Relaxed structures from a DFT study of interstitial C near the interface of SiO2 on the polar faces of 4H-SiC

They can include metastable forms and reference structures, such as a clean host or a free molecule. Learned potentials proposed many of the starting structures, and made any amorphous part.

A periodic cell (C92H8O63Si120, charge +1, net moment 1 μB), relaxed in r2SCAN:
283
Lattice="11.0972 0 0 -0.4268 11.089 0 -0.8096 0.6209 25.9901" pbc="T T T"
C 4.066 4.629 0.504
C 4.935 1.628 0.631
C 3.177 7.624 0.63
C 7.961 1.037 0.725
C 1.887 2.378 0.75
C 0.972 5.299 0.72
C 6.161 6.859 0.696
C 8.279 9.021 0.698
C 2.318 10.556 0.749
C 10.852 0.106 0.757
C 10.012 3.049 0.775
C 7.034 3.886 0.772
C 9.18 6.061 0.82
C 0.184 8.284 0.797
C 5.306 9.81 0.777
Si 3.628 2.892 1.223
Si 2.756 5.849 1.161
Si 6.596 2.17 1.336
Si 5.741 5.125 1.29
Si 4.882 8.081 1.33
Si 1.897 8.814 1.336
Si 7.035 10.317 1.26
Si 4.035 11.038 1.35
Si 1.46 0.657 1.369
Si 0.606 3.575 1.372
Si 8.737 4.311 1.388
Si -0.225 6.581 1.43
Si 7.854 7.317 1.351
Si 9.985 9.494 1.371
Si 9.634 1.36 1.483
C 2.751 5.838 3.118
C 6.594 2.145 3.226
C 3.621 2.892 3.154
C 5.73 5.106 3.19
C 7.876 7.314 3.233
C 4.88 8.067 3.214
C 1.905 8.801 3.226
C 7.035 10.306 3.184
C 4.035 11.031 3.232
C 1.469 0.663 3.252
C 9.602 1.383 3.321
C 0.619 3.604 3.253
C 8.736 4.349 3.26
C -0.221 6.567 3.284
C 10.001 9.516 3.253
Si 6.171 0.423 3.849
Si 3.185 1.173 3.845
Si 5.31 3.381 3.831
Si 2.341 4.12 3.81
Si 7.439 5.588 3.847
Si 4.449 6.335 3.814
Si 1.497 7.067 3.842
Si 6.592 8.566 3.829
Si 0.21 1.89 3.909
Si 8.298 2.626 3.88
Si 10.446 4.838 3.883
Si 9.583 7.799 3.881
Si 3.607 9.302 3.855
Si 0.62 10.022 3.871
Si 8.727 10.746 3.887
C 6.169 0.411 5.746
C 5.312 3.374 5.736
C 2.343 4.12 5.727
C 7.442 5.589 5.741
C 4.453 6.337 5.722
C 1.494 7.069 5.742
C 6.59 8.56 5.731
C 3.183 1.167 5.753
C 0.201 1.892 5.788
C 8.297 2.625 5.764
C 10.444 4.845 5.766
C 9.585 7.802 5.766
C 3.606 9.299 5.754
C 0.622 10.025 5.769
C 8.724 10.749 5.772
Si 5.729 5.105 6.35
Si 1.481 0.664 6.394
Si 9.579 1.39 6.376
Si 6.585 2.132 6.366
Si 3.612 2.888 6.375
Si 0.64 3.623 6.372
Si 8.729 4.354 6.363
Si 2.762 5.838 6.372
Si -0.215 6.574 6.365
Si 7.865 7.321 6.353
Si 4.883 8.061 6.36
Si 1.907 8.793 6.382
Si 10.012 9.527 6.388
Si 7.014 10.272 6.384
Si 4.035 11.021 6.379
C 8.732 4.352 8.245
C 5.725 5.107 8.237
C -0.211 6.58 8.248
C 7.863 7.326 8.233
C 1.478 0.667 8.292
C 9.578 1.387 8.254
C 6.58 2.123 8.254
C 3.612 2.882 8.28
C 0.643 3.624 8.257
C 2.758 5.838 8.276
C 4.884 8.059 8.261
C 1.904 8.794 8.281
C 10.012 9.533 8.279
C 7.014 10.274 8.281
C 4.032 11.017 8.282
Si 10.039 3.102 8.845
Si 6.993 3.856 8.826
Si 9.164 6.108 8.818
Si 7.874 0.913 8.901
Si 4.88 1.648 8.927
Si 1.909 2.398 8.919
Si 4.032 4.605 8.909
Si 1.053 5.342 8.905
Si 6.162 6.826 8.877
Si 3.185 7.561 8.91
Si 0.195 8.3 8.901
Si 8.299 9.039 8.887
Si 5.305 9.778 8.908
Si 2.33 10.52 8.912
Si -0.665 11.263 8.901
C 10.05 3.089 10.716
C 6.986 3.848 10.68
C 9.166 6.111 10.671
C 7.876 0.914 10.82
C 1.905 2.406 10.833
C 4.036 4.607 10.823
C 1.051 5.337 10.823
C 6.164 6.824 10.779
C 3.186 7.564 10.823
C 0.187 8.299 10.808
C 8.3 9.034 10.786
C 5.304 9.776 10.821
C 2.325 10.522 10.81
C -0.671 11.272 10.805
C 4.877 1.648 10.862
Si 8.731 4.35 11.099
Si 1.47 0.675 11.413
Si 9.581 1.421 11.442
Si 6.603 2.166 11.427
Si 5.769 5.088 11.383
Si -0.255 6.555 11.395
Si 7.883 7.287 11.367
Si 1.895 8.798 11.425
Si 10.003 9.549 11.399
Si 7.022 10.261 11.403
Si 3.598 2.901 11.495
Si 0.603 3.616 11.459
Si 2.762 5.839 11.456
Si 4.895 8.049 11.453
Si 4.021 10.998 11.471
C 8.741 4.335 12.826
C 1.47 0.676 13.277
C 5.814 5.073 13.269
C -0.28 6.531 13.304
C 7.907 7.255 13.268
C 1.875 8.798 13.308
C 9.996 9.573 13.312
C 7.021 10.241 13.296
C 6.618 2.175 13.355
C 0.557 3.62 13.425
C 2.779 5.855 13.368
C 4.912 8.038 13.404
C 4.025 10.983 13.414
C 9.569 1.447 13.47
C 3.579 2.923 13.466
Si 7.63 5.428 13.796
Si 9.596 7.805 13.818
Si 6.188 0.42 13.885
Si 8.343 2.888 13.883
Si 10.191 4.79 13.861
Si 4.549 6.28 13.934
Si 1.425 7.071 13.916
Si 6.654 8.48 13.929
Si 0.623 10.049 13.903
Si 8.687 10.782 13.892
Si 3.16 1.155 13.961
Si 0.224 1.872 14.021
Si 5.347 3.403 13.957
Si 3.562 9.213 14.036
Si 2.239 4.197 14.057
C 8.705 4.41 15.155
H 1.269 7.145 15.367
O 6.335 0.387 15.509
O 9.574 7.972 15.454
O 2.942 1.051 15.59
O 5.536 3.594 15.591
O 4.796 6.125 15.565
O 6.985 8.44 15.584
O 0.646 10.213 15.553
O 0.416 1.649 15.687
O 1.971 4.507 15.673
O 3.355 8.95 15.651
O 8.418 10.541 15.732
Si 1.537 0.54 16.238
H 8.676 4.446 16.241
Si 8.45 8.845 16.181
Si 5.178 4.864 16.529
Si 7.035 11.302 16.606
Si 2.414 5.148 17.107
O 2.581 6.755 17.113
Si 3.153 8.28 17.127
O 7.93 1.631 17.16
H -0.404 1.907 17.356
O 3.863 4.482 17.397
O 4.108 11.443 17.618
O 6.242 5.252 17.679
O 8.872 8.831 17.705
O 6.621 10.22 17.694
C 4.874 1.477 17.799
O 4.633 8.32 17.783
O 1.254 11.489 17.832
O 2.101 9.071 18.063
O 10.296 1.655 18.203
O 1.479 4.663 18.338
Si 8.795 2.156 18.454
O 8.69 3.768 18.586
Si 5.776 9.118 18.573
O 9.012 6.432 18.739
Si 1.551 10.313 18.944
Si 8.476 7.934 18.996
O 6.858 8.019 19.07
Si 5.822 5.194 19.285
Si 4.422 2.414 19.383
O 2.838 2.653 19.412
O 5.293 3.712 19.636
Si 8.661 5.074 19.558
H 4.827 6.195 19.65
Si 1.774 3.822 19.706
O 0.149 10.038 19.697
O 8.183 1.423 19.756
O 5.162 9.892 19.819
O 7.18 5.321 20.149
O 2.635 10.619 20.13
O 0.414 3.142 20.23
O 9.135 8.59 20.291
O 4.905 1.331 20.466
Si 4.162 10.841 20.646
O 9.674 4.906 20.79
Si -0.944 9.72 20.845
O 2.377 4.742 20.914
Si 8.668 1.157 21.287
O 9.279 11.002 21.294
Si -0.589 3.659 21.397
O 9.482 2.479 21.757
O 1.014 6.741 21.798
O -0.212 9.082 22.133
O 7.35 0.91 22.198
Si 1.613 5.299 22.237
O 4.592 10.597 22.185
O 0.375 4.262 22.571
Si 0.172 7.68 22.811
Si 5.63 11.5 23.069
O 9.933 6.844 23.229
O 2.522 5.539 23.546
O 5.188 1.543 23.792
O 8.835 4.46 24.084
O 1.127 7.932 24.095
O 4.106 3.699 24.206
O 9.766 2.031 24.318
O 5.087 5.987 24.31
O 3.937 8.178 24.267
O 6.675 8.25 24.268
O 2.4 10.121 24.328
O 8.711 10.373 24.325
O 6.169 10.662 24.323
O 0 11.234 24.325
O 2.609 1.59 24.359
Si 9.573 5.885 24.476
Si 3.688 5.174 24.617
Si 4.069 2.201 24.733
Si 5.324 7.511 24.818
Si 2.45 8.568 24.777
Si 7.322 9.665 24.837
Si 1.499 11.318 24.896
Si 9.635 11.623 24.884
Si 8.794 3.124 25.039
O 7.436 2.146 25.313
O -0.106 5.671 25.28
O 8.519 6.749 25.36
H 0.995 3.009 25.644
H 6.259 4.498 25.668
H -0.645 8.859 25.692
H 4.462 10.439 25.674

A periodic cell (C92H8O63Si120, net moment 2 μB), relaxed in r2SCAN:
283
Lattice="11.0972 0 0 -0.4268 11.089 0 -0.8096 0.6209 25.9901" pbc="T T T"
C 4.066 4.637 0.496
C 4.939 1.634 0.633
C 3.174 7.625 0.634
C 7.96 1.038 0.74
C 1.889 2.381 0.748
C 0.969 5.296 0.725
C 6.163 6.865 0.697
C 8.291 9.016 0.724
C 2.323 10.558 0.748
C 10.855 0.106 0.761
C 10.013 3.045 0.779
C 7.033 3.889 0.775
C 9.18 6.059 0.819
C 0.187 8.287 0.802
C 5.306 9.812 0.776
Si 3.63 2.898 1.22
Si 2.754 5.851 1.163
Si 6.597 2.175 1.348
Si 5.741 5.131 1.289
Si 4.88 8.085 1.332
Si 1.899 8.818 1.34
Si 7.036 10.317 1.263
Si 1.464 0.66 1.37
Si 0.606 3.574 1.377
Si 8.737 4.312 1.391
Si -0.225 6.583 1.429
Si 7.857 7.316 1.361
Si 9.992 9.496 1.385
Si 4.038 11.043 1.352
Si 9.636 1.36 1.492
C 2.749 5.844 3.117
C 6.592 2.154 3.232
C 3.62 2.9 3.15
C 5.728 5.115 3.188
C 7.874 7.319 3.237
C 4.879 8.074 3.213
C 1.905 8.808 3.227
C 7.034 10.312 3.185
C 4.036 11.038 3.231
C 1.47 0.67 3.251
C 9.601 1.388 3.325
C 0.618 3.609 3.254
C 8.734 4.355 3.26
C -0.223 6.573 3.282
C 10.003 9.523 3.261
Si 3.186 1.182 3.846
Si 5.308 3.39 3.835
Si 2.34 4.127 3.811
Si 4.447 6.344 3.817
Si 1.496 7.074 3.843
Si 6.591 8.574 3.834
Si 6.171 0.431 3.854
Si 0.21 1.896 3.913
Si 8.297 2.633 3.885
Si 10.444 4.845 3.885
Si 7.437 5.595 3.852
Si 9.582 7.806 3.886
Si 3.607 9.31 3.858
Si 0.621 10.029 3.876
Si 8.725 10.752 3.893
C 6.168 0.423 5.746
C 3.183 1.179 5.749
C 5.311 3.388 5.734
C 2.341 4.132 5.723
C 7.439 5.601 5.741
C 4.452 6.35 5.72
C 1.491 7.079 5.739
C 6.588 8.571 5.732
C 0.199 1.903 5.785
C 8.295 2.637 5.763
C 10.44 4.856 5.762
C 9.582 7.812 5.766
C 3.606 9.31 5.752
C 0.621 10.036 5.768
C 8.722 10.76 5.772
Si 1.48 0.675 6.394
Si 9.576 1.402 6.378
Si 6.583 2.145 6.37
Si 3.611 2.9 6.377
Si 0.637 3.636 6.371
Si 8.725 4.368 6.366
Si 5.727 5.119 6.355
Si 2.76 5.852 6.374
Si -0.218 6.585 6.366
Si 7.862 7.334 6.359
Si 4.882 8.074 6.366
Si 1.906 8.804 6.383
Si 10.008 9.538 6.393
Si 7.012 10.284 6.39
Si 4.035 11.033 6.382
C 9.572 1.403 8.248
C 0.64 3.642 8.247
C 8.726 4.371 8.241
C 5.723 5.125 8.238
C -0.216 6.595 8.241
C 7.858 7.344 8.235
C 1.476 0.682 8.281
C 6.577 2.139 8.251
C 3.611 2.899 8.274
C 2.757 5.856 8.271
C 4.883 8.075 8.262
C 1.904 8.807 8.273
C 10.007 9.546 8.275
C 7.01 10.29 8.28
C 4.032 11.032 8.278
Si 10.034 3.121 8.84
Si 6.988 3.871 8.832
Si 9.159 6.128 8.824
Si 7.867 0.929 8.906
Si 4.878 1.664 8.93
Si 1.906 2.415 8.91
Si 4.03 4.623 8.91
Si 1.051 5.362 8.902
Si 6.16 6.844 8.889
Si 3.186 7.579 8.915
Si 0.195 8.314 8.898
Si 8.292 9.059 8.901
Si 5.305 9.795 8.919
Si 2.329 10.534 8.907
Si -0.669 11.278 8.897
C 10.042 3.114 10.699
C 6.977 3.864 10.683
C 9.157 6.138 10.672
C 7.866 0.935 10.813
C 1.901 2.429 10.809
C 4.033 4.63 10.815
C 1.05 5.366 10.809
C 6.161 6.846 10.789
C 3.189 7.586 10.824
C 0.19 8.314 10.789
C 8.289 9.061 10.797
C 5.304 9.797 10.826
C 2.322 10.539 10.792
C -0.677 11.291 10.784
C 4.872 1.666 10.857
Si 8.725 4.372 11.098
Si 1.465 0.694 11.385
Si 9.572 1.441 11.433
Si 6.597 2.178 11.443
Si 0.598 3.647 11.433
Si 5.765 5.108 11.391
Si -0.261 6.58 11.395
Si 7.877 7.316 11.394
Si 1.892 8.819 11.422
Si 10.008 9.562 11.394
Si 7.013 10.295 11.444
Si 3.593 2.922 11.481
Si 2.762 5.863 11.457
Si 4.897 8.076 11.475
Si 4.015 11.013 11.473
C 8.728 4.361 12.821
C 1.464 0.705 13.233
C 5.81 5.095 13.273
C -0.29 6.554 13.296
C 7.897 7.289 13.293
C 1.872 8.821 13.301
C 10.009 9.581 13.262
C 7.012 10.299 13.339
C 9.562 1.47 13.394
C 6.609 2.191 13.375
C 3.572 2.946 13.43
C 0.557 3.659 13.371
C 2.782 5.882 13.368
C 4.915 8.073 13.43
C 4.009 10.999 13.393
Si 10.188 4.813 13.843
Si 7.63 5.455 13.804
Si 9.595 7.838 13.85
Si 3.151 1.179 13.924
Si 0.198 1.913 13.919
Si 8.345 2.896 13.871
Si 5.333 3.422 13.949
Si 4.558 6.312 13.946
Si 1.413 7.095 13.901
Si 0.61 10.08 13.88
Si 8.724 10.799 13.931
Si 6.154 0.448 13.967
Si 2.236 4.213 14.028
Si 6.664 8.546 13.984
Si 3.546 9.241 14.048
C 8.717 4.416 15.147
H 1.244 7.171 15.347
O 9.555 7.974 15.481
O 0.66 10.294 15.519
O 6.012 0.469 15.584
O 2.935 1.108 15.55
O 0.35 1.746 15.564
O 5.472 3.597 15.585
O 1.975 4.496 15.648
O 4.833 6.159 15.577
O 7.01 8.58 15.615
O 8.737 10.545 15.569
O 3.315 8.984 15.678
Si 8.511 9.033 16.15
Si 1.473 0.677 16.15
H 8.703 4.45 16.233
Si 5.18 4.878 16.532
H 10.288 1.688 17.056
Si 2.388 5.153 17.08
O 2.456 6.77 17.068
Si 3.081 8.265 17.128
Si 6.197 0.721 17.155
O 7.358 1.825 17.345
O 3.858 4.574 17.404
O 6.276 5.132 17.687
O 8.817 8.952 17.717
O 4.526 8.214 17.829
O 6.168 10.363 17.789
C 1.428 0.838 17.919
O 4.85 1.299 17.86
O 9.904 1.436 17.907
O 2.095 9.092 18.129
O 1.477 4.65 18.319
Si 8.551 2.14 18.388
O 8.772 3.749 18.512
Si 5.659 9.052 18.599
O 8.994 6.447 18.695
Si 8.417 7.947 18.919
O 6.806 7.969 18.923
O 1.725 11.522 18.932
Si 4.517 2.093 19.242
O 3.069 2.78 19.286
Si 5.908 4.845 19.282
Si 1.645 9.952 19.416
O 5.604 3.262 19.481
Si 8.731 5.048 19.481
Si 1.901 3.801 19.648
O 8.127 1.461 19.8
H 4.819 5.689 19.764
O 0.122 9.693 19.823
O 5.118 9.595 20.003
O 7.253 5.153 20.133
O 0.579 3.035 20.191
O 8.957 8.536 20.318
O 4.623 1.006 20.431
O 9.824 4.865 20.651
O 2.654 9.919 20.686
O 2.422 4.769 20.867
Si 10.02 9.594 20.906
Si 4.157 10.539 20.862
Si 8.701 1.173 21.277
Si -0.472 3.611 21.293
O 9.258 10.971 21.261
O 9.595 2.455 21.712
O 1.023 6.758 21.794
Si 1.648 5.307 22.187
O -0.392 9.015 22.247
O 7.421 0.97 22.266
O 4.762 10.514 22.349
O 0.436 4.24 22.502
Si 0.143 7.627 22.837
Si 5.728 11.539 23.15
O 9.932 6.738 23.214
O 2.544 5.551 23.513
O 5.217 1.572 23.794
O 8.801 4.435 24.097
O 1.104 7.902 24.115
O 4.106 3.708 24.209
O 9.731 2.008 24.314
O 5.1 5.996 24.311
O 3.919 8.164 24.273
O 6.654 8.296 24.27
O 2.378 10.102 24.319
O 8.758 10.329 24.346
O 0.012 11.264 24.321
O 2.639 1.577 24.355
O 6.26 10.759 24.444
Si 9.555 5.843 24.489
Si 3.691 5.188 24.602
Si 4.087 2.21 24.736
Si 5.32 7.524 24.82
Si 2.43 8.554 24.779
Si 7.354 9.668 24.874
Si 1.51 11.319 24.895
Si 9.643 11.614 24.889
Si 8.779 3.106 25.048
O 7.412 2.162 25.334
O -0.119 5.646 25.291
O 8.511 6.745 25.355
H 0.994 3.013 25.643
H 6.258 4.498 25.671
H -0.646 8.869 25.697
H 4.459 10.44 25.674

A periodic cell (C92H8O63Si120, charge +2), relaxed in r2SCAN:
283
Lattice="11.0972 0 0 -0.4268 11.089 0 -0.8096 0.6209 25.9901" pbc="T T T"
C 4.071 4.629 0.506
C 4.939 1.629 0.629
C 3.181 7.623 0.628
C 7.965 1.036 0.724
C 1.891 2.378 0.748
C 0.976 5.299 0.719
C 6.165 6.859 0.696
C 8.282 9.022 0.694
C 2.322 10.555 0.746
C 10.855 0.106 0.755
C 10.016 3.049 0.773
C 7.038 3.886 0.772
C 9.184 6.061 0.818
C 0.188 8.284 0.795
C 5.31 9.81 0.775
Si 3.63 2.892 1.225
Si 2.759 5.849 1.162
Si 6.601 2.17 1.336
Si 5.747 5.126 1.292
Si 4.885 8.081 1.33
Si 1.9 8.814 1.335
Si 7.038 10.317 1.262
Si 4.038 11.037 1.349
Si 1.464 0.657 1.368
Si 0.61 3.575 1.371
Si 8.741 4.312 1.388
Si -0.221 6.581 1.428
Si 7.858 7.317 1.35
Si 9.989 9.494 1.37
Si 9.637 1.36 1.483
C 2.754 5.838 3.118
C 6.597 2.145 3.226
C 3.624 2.892 3.154
C 5.733 5.106 3.191
C 7.879 7.315 3.232
C 4.882 8.067 3.213
C 1.908 8.8 3.225
C 7.037 10.306 3.184
C 4.037 11.031 3.231
C 1.472 0.663 3.251
C 9.605 1.383 3.32
C 0.622 3.604 3.252
C 8.739 4.349 3.26
C -0.219 6.566 3.283
C 10.003 9.516 3.252
Si 6.173 0.423 3.848
Si 3.187 1.173 3.844
Si 5.313 3.38 3.831
Si 2.343 4.12 3.808
Si 7.442 5.588 3.847
Si 4.451 6.335 3.814
Si 1.5 7.067 3.841
Si 6.595 8.566 3.828
Si 0.213 1.89 3.907
Si 8.301 2.626 3.879
Si 10.449 4.838 3.882
Si 9.585 7.799 3.88
Si 3.609 9.302 3.854
Si 0.622 10.021 3.869
Si 8.729 10.745 3.886
C 6.171 0.411 5.747
C 5.314 3.374 5.737
C 2.344 4.119 5.727
C 7.444 5.589 5.742
C 4.455 6.337 5.722
C 1.495 7.068 5.742
C 6.591 8.559 5.732
C 3.185 1.167 5.753
C 0.202 1.891 5.788
C 8.299 2.624 5.765
C 10.446 4.844 5.766
C 9.587 7.802 5.767
C 3.608 9.298 5.754
C 0.623 10.024 5.769
C 8.726 10.749 5.773
Si 5.731 5.104 6.348
Si 1.483 0.663 6.392
Si 9.581 1.389 6.374
Si 6.587 2.131 6.364
Si 3.614 2.887 6.373
Si 0.642 3.623 6.37
Si 8.73 4.354 6.361
Si 2.764 5.838 6.37
Si -0.214 6.574 6.362
Si 7.866 7.321 6.351
Si 4.885 8.06 6.358
Si 1.908 8.793 6.379
Si 10.013 9.527 6.386
Si 7.016 10.272 6.381
Si 4.037 11.02 6.377
C 8.733 4.351 8.248
C 5.726 5.106 8.239
C -0.211 6.579 8.248
C 7.863 7.326 8.235
C 1.479 0.666 8.293
C 9.578 1.386 8.257
C 6.582 2.122 8.256
C 3.613 2.881 8.282
C 0.644 3.623 8.258
C 2.759 5.837 8.277
C 4.885 8.058 8.262
C 1.905 8.794 8.282
C 10.013 9.532 8.281
C 7.014 10.274 8.283
C 4.033 11.016 8.283
Si 10.04 3.102 8.842
Si 6.993 3.855 8.825
Si 9.164 6.107 8.816
Si 7.874 0.913 8.899
Si 4.882 1.647 8.923
Si 1.91 2.397 8.916
Si 4.033 4.604 8.905
Si 1.053 5.341 8.9
Si 6.163 6.825 8.874
Si 3.186 7.56 8.906
Si 0.196 8.299 8.897
Si 8.299 9.039 8.885
Si 5.306 9.778 8.905
Si 2.331 10.519 8.909
Si -0.663 11.262 8.899
C 10.05 3.089 10.717
C 6.985 3.846 10.684
C 9.164 6.111 10.673
C 7.876 0.914 10.825
C 1.906 2.404 10.836
C 4.036 4.606 10.824
C 1.05 5.337 10.821
C 6.164 6.823 10.782
C 3.185 7.563 10.823
C 0.186 8.298 10.809
C 8.298 9.035 10.791
C 5.304 9.776 10.823
C 2.325 10.521 10.813
C -0.669 11.272 10.809
C 4.878 1.646 10.865
Si 8.731 4.35 11.097
Si 1.472 0.674 11.411
Si 9.582 1.421 11.434
Si 6.603 2.165 11.428
Si 5.768 5.086 11.381
Si 2.76 5.837 11.448
Si -0.257 6.554 11.389
Si 7.882 7.286 11.365
Si 4.894 8.049 11.446
Si 1.894 8.796 11.42
Si 10.002 9.547 11.393
Si 7.02 10.262 11.402
Si 3.6 2.899 11.488
Si 0.603 3.617 11.453
Si 4.022 10.996 11.464
C 8.739 4.334 12.827
C 1.472 0.673 13.288
C 5.812 5.072 13.275
C -0.282 6.529 13.301
C 7.904 7.255 13.272
C 1.871 8.794 13.308
C 9.993 9.572 13.315
C 7.016 10.244 13.31
C 6.617 2.173 13.37
C 0.559 3.622 13.427
C 2.775 5.852 13.365
C 4.91 8.039 13.402
C 4.025 10.978 13.42
C 9.571 1.449 13.475
C 3.581 2.918 13.469
Si 7.63 5.428 13.796
Si 9.595 7.801 13.815
Si 6.182 0.42 13.894
Si 3.165 1.152 13.946
Si 8.344 2.889 13.886
Si 10.19 4.791 13.859
Si 4.541 6.282 13.919
Si 1.421 7.065 13.909
Si 6.65 8.476 13.929
Si 0.619 10.042 13.9
Si 8.687 10.786 13.875
Si 0.225 1.877 14.012
Si 5.346 3.405 13.96
Si 2.244 4.192 14.049
Si 3.557 9.206 14.028
C 8.707 4.41 15.157
H 1.266 7.132 15.361
O 6.297 0.388 15.544
O 9.58 7.969 15.457
O 2.959 1.031 15.605
O 5.513 3.595 15.608
O 4.771 6.14 15.558
O 6.98 8.44 15.591
O 0.637 10.206 15.56
O 0.432 1.658 15.687
O 2.011 4.473 15.68
O 3.34 8.95 15.651
O 8.399 10.541 15.757
Si 1.52 0.531 16.229
H 8.68 4.449 16.244
Si 8.452 8.835 16.174
Si 5.184 4.896 16.515
Si 7.037 11.269 16.612
Si 2.424 5.132 17.106
O 2.534 6.742 17.12
Si 3.142 8.249 17.109
O 7.861 1.612 17.196
C 4.447 0.643 17.322
H -0.428 1.921 17.299
O 3.894 4.522 17.435
O 6.279 5.301 17.637
O 4.624 1.724 17.7
O 4.636 8.241 17.741
O 8.85 8.852 17.705
O 6.529 10.232 17.719
O 1.308 11.493 17.827
O 10.284 1.632 18.14
O 2.133 9.069 18.076
O 1.5 4.607 18.334
Si 8.796 2.144 18.443
O 8.716 3.76 18.557
Si 5.762 9.038 18.55
O 9.061 6.434 18.717
Si 1.539 10.297 18.943
Si 8.492 7.922 18.984
O 6.866 7.963 19.038
Si 5.905 5.209 19.24
O 2.916 2.661 19.45
Si 4.471 2.458 19.45
O 5.465 3.647 19.497
Si 8.727 5.066 19.53
Si 1.793 3.818 19.722
H 4.846 6.106 19.682
O 0.139 10.03 19.683
O 8.211 1.424 19.76
O 5.085 9.738 19.813
O 7.243 5.319 20.125
O 2.635 10.671 20.102
O 5.049 1.215 20.206
O 0.469 3.08 20.245
O 9.121 8.59 20.285
Si 4.174 10.781 20.609
O 9.753 4.883 20.743
Si -0.949 9.709 20.849
O 2.404 4.74 20.913
Si 8.687 1.158 21.295
O 9.287 10.997 21.298
Si -0.546 3.635 21.399
O 9.505 2.478 21.756
O 1.021 6.732 21.788
O -0.201 9.067 22.117
O 4.589 10.671 22.149
O 7.353 0.931 22.186
Si 1.634 5.304 22.245
O 0.411 4.246 22.565
Si 0.18 7.668 22.812
Si 5.644 11.525 23.076
O 9.941 6.831 23.219
O 2.541 5.556 23.543
O 5.197 1.569 23.779
O 8.845 4.456 24.077
O 1.137 7.927 24.086
O 4.093 3.701 24.196
O 2.619 1.581 24.349
O 9.769 2.03 24.312
O 5.096 5.985 24.31
O 3.944 8.177 24.261
O 6.679 8.251 24.265
O 2.402 10.117 24.32
O 8.708 10.38 24.317
O 6.165 10.653 24.303
O 0.003 11.232 24.32
Si 9.576 5.882 24.478
Si 3.697 5.178 24.626
Si 4.069 2.206 24.737
Si 5.331 7.51 24.821
Si 2.457 8.566 24.777
Si 7.325 9.665 24.836
Si 1.503 11.314 24.895
Si 9.639 11.623 24.885
Si 8.8 3.122 25.039
O 7.442 2.142 25.309
O -0.1 5.675 25.277
O 8.52 6.746 25.356
H 0.999 3.009 25.643
H 6.265 4.499 25.667
H -0.643 8.859 25.69
H 4.465 10.438 25.673
